Relaxed structures from a DFT study of O on N's site in Si3N4 (P63/m)

They can include metastable forms and reference structures, such as a clean host or a free molecule. Learned potentials proposed many of the starting structures, and made any amorphous part.

A periodic cell (N95OSi72, charge -1), relaxed in r2SCAN:
168
Lattice="0 -13.173 0 11.4081 -6.5865 0 -3.8027 6.5865 11.6245" pbc="T T T"
N 8.618 -15.338 0.73
Si 5.403 -14.671 0.724
Si 10.026 -14.318 0.732
N 5.231 -12.951 0.721
N 1.36 -11.217 0.721
N 8.971 -11.21 0.721
Si -0.224 -10.511 0.727
Si 7.394 -10.493 0.72
N -0.03 -8.797 0.715
N 4.813 -8.77 0.726
N 7.6 -8.778 0.719
Si 1.571 -8.159 0.708
Si 9.19 -8.094 0.727
Si 6.212 -7.737 0.733
N 1.556 -6.453 0.743
N 9.004 -6.371 0.72
N 5.198 -4.567 0.719
Si 3.602 -3.853 0.742
N 1.009 -2.176 0.735
N 3.809 -2.146 0.716
Si 2.407 -1.143 0.731
N 10.379 -17.596 2.183
Si 7.809 -15.845 2.18
N 6.232 -15.125 2.179
N 2.378 -13.366 2.181
N 10.007 -13.355 2.18
Si 5.189 -12.005 2.175
Si 2.206 -11.637 2.181
Si 9.811 -11.636 2.179
N 3.805 -10.979 2.178
N 6.59 -10.986 2.177
Si 3.99 -9.251 2.179
N 2.337 -8.72 2.18
N 10.03 -8.498 2.182
N 6.252 -6.786 2.18
Si 2.719 -6.112 2.181
Si 8.966 -5.432 2.185
Si 5.991 -5.067 2.181
N 7.594 -4.386 2.183
O -0.166 -4.259 2.18
N 2.789 -4.298 2.182
Si 0.192 -2.665 2.181
N 8.618 -15.338 3.631
Si 5.403 -14.672 3.633
Si 10.026 -14.318 3.628
N 5.231 -12.952 3.628
N 1.359 -11.218 3.641
N 8.971 -11.209 3.636
Si -0.225 -10.511 3.639
Si 7.395 -10.493 3.633
N -0.03 -8.797 3.646
N 4.814 -8.769 3.633
N 7.6 -8.777 3.639
Si 9.191 -8.093 3.637
Si 6.212 -7.736 3.627
N 1.556 -6.453 3.619
N 5.198 -4.567 3.644
Si 3.603 -3.854 3.621
N 1.01 -2.176 3.628
N 3.809 -2.146 3.647
Si 2.407 -1.143 3.631
Si 1.57 -8.159 3.653
N 9.004 -6.37 3.65
Si 1.421 -5.458 4.995
N 0.016 -4.414 5.037
Si 5.19 -12.018 5.085
Si 2.204 -11.654 5.091
N 3.804 -10.994 5.088
N 6.587 -10.993 5.088
Si 4.01 -9.278 5.086
N 2.406 -8.645 5.105
N -1.411 -6.795 5.088
N 6.188 -6.786 5.084
Si 8.981 -5.429 5.105
Si -1.58 -5.071 5.078
Si 6.013 -5.057 5.085
N 2.792 -4.382 5.069
N 7.607 -4.384 5.102
Si 0.213 -2.695 5.077
Si 7.817 -2.669 5.087
N -1.374 -1.976 5.087
N 6.236 -1.957 5.088
N 2.379 -0.205 5.091
N -1.022 2.17 5.1
N 8.625 -15.35 6.544
N 5.216 -12.968 6.539
N 1.368 -11.212 6.548
N 8.987 -11.202 6.533
Si 7.4 -10.497 6.536
N -0.001 -8.783 6.548
N 4.821 -8.765 6.537
N 7.606 -8.78 6.537
Si 1.595 -8.108 6.534
Si 9.2 -8.105 6.541
Si -1.379 -7.744 6.54
Si 6.221 -7.74 6.534
N 1.43 -6.38 6.507
N 5.181 -4.611 6.543
Si 3.591 -3.912 6.527
N 1.017 -2.186 6.535
N 3.804 -2.193 6.543
Si 5.395 -1.52 6.54
Si 2.417 -1.16 6.539
Si -0.212 -10.499 6.551
N 9.013 -6.381 6.558
Si 5.185 -12.018 7.99
N 3.802 -10.98 7.991
N 6.589 -10.999 7.987
Si 4.011 -9.261 7.991
N 2.428 -8.557 7.993
N -1.412 -6.796 7.993
N 6.193 -6.793 7.99
Si 1.389 -5.437 7.961
Si -1.59 -5.071 7.987
Si 6.016 -5.067 7.994
N 0.002 -4.397 7.977
N 2.789 -4.411 7.985
N 7.608 -4.396 8.009
Si 0.209 -2.679 7.989
Si 7.818 -2.68 7.998
N -1.374 -1.972 7.991
N 6.233 -1.972 7.994
N 2.388 -0.21 7.994
Si -2.416 1.148 8.026
Si 2.207 1.517 7.997
N -1.019 2.177 8.005
Si 7.396 -10.498 9.441
N 0.001 -8.779 9.446
N 4.823 -8.762 9.443
N 7.605 -8.782 9.436
Si 1.591 -8.102 9.441
Si -1.385 -7.745 9.448
Si 6.226 -7.743 9.444
N 1.413 -6.378 9.429
N -2.432 -4.624 9.436
N 5.185 -4.614 9.449
Si 3.596 -3.912 9.439
N 1.017 -2.181 9.445
N 3.803 -2.194 9.444
Si 5.397 -1.523 9.448
N 5.21 0.203 9.442
N 1.375 1.973 9.447
Si -2.206 -1.521 9.451
Si 2.417 -1.156 9.45
N -2.373 0.206 9.481
Si -0.214 2.676 9.462
N -2.786 4.402 9.452
Si 5.179 -12.015 10.893
N 3.804 -10.97 10.889
N 6.584 -11.003 10.89
Si 4.013 -9.254 10.899
N 2.433 -8.541 10.894
N -1.425 -6.791 10.896
N 6.195 -6.795 10.896
Si 1.388 -5.432 10.885
Si -1.598 -5.067 10.894
Si 6.025 -5.07 10.904
N 0.002 -4.407 10.892
N 2.785 -4.407 10.889
N 7.621 -4.414 10.948
Si 0.207 -2.692 10.896
Si 7.819 -2.695 10.91
N -1.396 -2.059 10.88
N 6.231 -1.977 10.901
N 2.386 -0.201 10.901
Si 2.21 1.529 10.903
N -1.012 2.206 10.919
Si -2.382 1.128 10.991
